Relaxed structures from a DFT study of WCl5 adsorbed on fluorinated monoclinic HfO2(001), with 7.6 bridging F per nm²

They can include metastable forms and reference structures, such as a clean host or a free molecule. Learned potentials proposed many of the starting structures, and made any amorphous part.

A slab (Cl5F16Hf32O56W, net moment 1 μB), relaxed in r2SCAN+rVV10 with the first 28 atoms held:
110
Lattice="10.179 0 0 0 10.3684 0 0 0 31" pbc="T T F"
F 4.031 1.17 5
F 9.121 1.17 5
F 4.032 6.354 5
F 9.121 6.354 5
O 4.256 3.743 5.235
O 9.346 3.743 5.235
O 4.256 8.927 5.235
O 9.346 8.927 5.235
F 1.398 0.967 5.609
F 6.487 0.967 5.609
F 1.398 6.151 5.609
F 6.488 6.151 5.609
Hf 3.034 4.912 6.149
Hf 8.123 4.912 6.149
Hf 3.034 10.096 6.149
Hf 8.123 10.096 6.149
Hf 0.001 2.387 6.374
Hf 5.09 2.387 6.374
Hf 0.001 7.572 6.374
Hf 5.09 7.572 6.374
O 1.676 3.53 6.748
O 6.765 3.53 6.748
O 1.676 8.714 6.748
O 6.765 8.714 6.748
O 3.606 1.24 7.465
O 8.695 1.24 7.466
O 3.606 6.424 7.466
O 8.695 6.424 7.465
O 4.041 3.893 7.77
O 9.132 3.893 7.77
O 4.037 9.072 7.763
O 9.132 9.071 7.758
O 0.851 1.604 8.265
O 5.928 1.621 8.283
O 0.844 6.789 8.278
O 5.93 6.805 8.286
Hf 2.459 2.782 8.665
Hf 7.548 2.787 8.665
Hf 2.463 7.954 8.659
Hf 7.561 7.953 8.662
Hf 4.699 0.221 9.106
Hf 9.799 0.22 9.098
Hf 4.719 5.404 9.12
Hf 9.805 5.404 9.132
O 1.288 4.241 9.442
O 6.404 4.28 9.415
O 1.272 9.401 9.436
O 6.374 9.417 9.413
O 8.224 1.318 10.04
O 3.132 1.327 10.051
O 3.138 6.508 10.068
O 8.216 6.504 10.105
O 3.632 3.848 10.338
O 8.72 3.844 10.341
O 3.606 9.016 10.329
O 8.712 9.005 10.317
O 0.382 0.926 10.942
O 5.448 0.883 10.962
O 0.378 6.106 10.996
O 5.455 6.081 11.014
Hf 7.156 10.141 11.232
Hf 7.156 4.944 11.312
Hf 2.08 4.951 11.313
Hf 2.037 10.111 11.276
Hf 4.301 2.401 11.709
Hf 9.411 2.409 11.714
Hf 4.239 7.561 11.733
Hf 9.359 7.562 11.765
O 6.056 3.379 11.935
O 0.889 3.505 12.062
O 0.793 8.723 12.118
O 5.911 8.717 12.065
O 2.707 1.279 12.618
O 7.832 1.277 12.604
O 2.68 6.479 12.669
O 7.73 6.472 12.782
O 3.204 3.962 12.937
O 8.324 3.969 12.945
O 3.134 9.118 12.897
O 8.233 9.139 12.857
O 5.039 1.685 13.641
O 10.177 1.655 13.626
O 4.987 6.948 13.694
O 10.063 6.861 13.72
Hf 6.788 2.699 13.913
Hf 6.677 8.03 13.88
Hf 1.713 2.753 13.968
Hf 1.649 7.931 14.03
Hf 3.691 0.267 14.228
Hf 8.847 0.257 14.22
F 5.512 4.302 14.244
Hf 8.828 5.406 14.41
Hf 3.742 5.468 14.42
F 0.312 4.201 14.601
F 5.436 9.542 14.627
F 0.304 9.412 14.776
O 7.613 1.383 15.142
O 2.461 1.393 15.167
O 2.363 6.574 15.204
F 7.659 3.946 15.349
F 7.839 9.104 15.272
F 2.732 3.93 15.393
O 7.36 6.659 15.379
F 2.8 9.13 15.361
Cl 5.046 5.371 16.762
Cl 9.384 5.546 16.901
W 7.151 6.795 17.257
Cl 5.536 8.382 17.386
Cl 8.615 8.347 18.042
Cl 7.023 5.679 19.197

A slab (Cl5F16Hf32O56W, net moment 1 μB), relaxed in r2SCAN+rVV10 with the first 28 atoms held:
110
Lattice="10.179 0 0 0 10.3684 0 0 0 31" pbc="T T F"
F 4.031 1.17 5
F 9.121 1.17 5
F 4.032 6.354 5
F 9.121 6.354 5
O 4.256 3.743 5.235
O 9.346 3.743 5.235
O 4.256 8.927 5.235
O 9.346 8.927 5.235
F 1.398 0.967 5.609
F 6.487 0.967 5.609
F 1.398 6.151 5.609
F 6.488 6.151 5.609
Hf 3.034 4.912 6.149
Hf 8.123 4.912 6.149
Hf 3.034 10.096 6.149
Hf 8.123 10.096 6.149
Hf 0.001 2.387 6.374
Hf 5.09 2.387 6.374
Hf 0.001 7.572 6.374
Hf 5.09 7.572 6.374
O 1.676 3.53 6.748
O 6.765 3.53 6.748
O 1.676 8.714 6.748
O 6.765 8.714 6.748
O 3.606 1.24 7.465
O 8.695 1.24 7.466
O 3.606 6.424 7.466
O 8.695 6.424 7.465
O 4.04 3.889 7.772
O 9.126 3.892 7.776
O 4.037 9.069 7.763
O 9.127 9.07 7.762
O 5.945 1.596 8.249
O 0.854 1.602 8.261
O 0.846 6.787 8.275
O 5.946 6.777 8.263
Hf 2.457 2.784 8.668
Hf 7.544 2.78 8.664
Hf 2.463 7.955 8.66
Hf 7.555 7.952 8.663
Hf 4.701 0.229 9.099
Hf 9.799 0.223 9.099
Hf 4.72 5.405 9.119
Hf 9.806 5.406 9.133
O 1.283 4.238 9.446
O 1.269 9.398 9.438
O 6.352 9.393 9.437
O 6.372 4.229 9.461
O 8.229 1.321 10.04
O 3.136 1.323 10.051
O 3.141 6.506 10.067
O 8.218 6.508 10.101
O 3.625 3.847 10.347
O 3.605 9.021 10.336
O 8.702 9.017 10.324
O 8.706 3.85 10.353
O 0.388 0.937 10.933
O 5.5 0.972 10.899
O 0.381 6.115 10.99
O 5.49 6.138 10.963
Hf 7.15 10.151 11.239
Hf 2.078 4.952 11.321
Hf 7.153 4.953 11.321
Hf 2.033 10.113 11.277
Hf 4.294 2.389 11.718
Hf 9.409 2.412 11.722
Hf 4.236 7.55 11.731
Hf 9.356 7.568 11.76
O 0.877 3.518 12.069
O 5.95 3.528 12.086
O 0.785 8.734 12.116
O 5.859 8.786 12.114
O 2.716 1.278 12.617
O 7.823 1.285 12.609
O 2.688 6.48 12.669
O 7.734 6.474 12.776
O 3.191 3.958 12.95
O 3.124 9.102 12.909
O 8.225 9.13 12.868
O 8.311 3.951 12.958
O 5.123 1.509 13.556
O 0.031 1.627 13.607
O 5.064 6.82 13.637
O 10.075 6.849 13.701
Hf 6.667 8.048 13.876
Hf 6.731 2.733 13.954
Hf 1.719 2.766 13.977
Hf 1.635 7.942 14.027
Hf 3.696 0.247 14.232
Hf 8.834 0.301 14.217
Hf 8.84 5.415 14.401
Hf 3.749 5.461 14.453
F 5.145 3.861 14.64
F 0.247 4.147 14.594
F 5.288 9.358 14.746
F 0.222 9.385 14.769
O 2.539 1.45 15.172
O 7.705 1.531 15.168
O 2.388 6.607 15.2
F 7.43 4.171 15.279
F 7.69 9.266 15.264
F 2.59 4.008 15.416
O 7.495 6.805 15.398
F 2.676 9.183 15.371
Cl 5.084 5.727 16.738
Cl 9.383 5.426 16.893
W 7.329 6.961 17.27
Cl 5.857 8.63 17.666
Cl 9.005 8.386 17.837
Cl 7.17 5.859 19.213
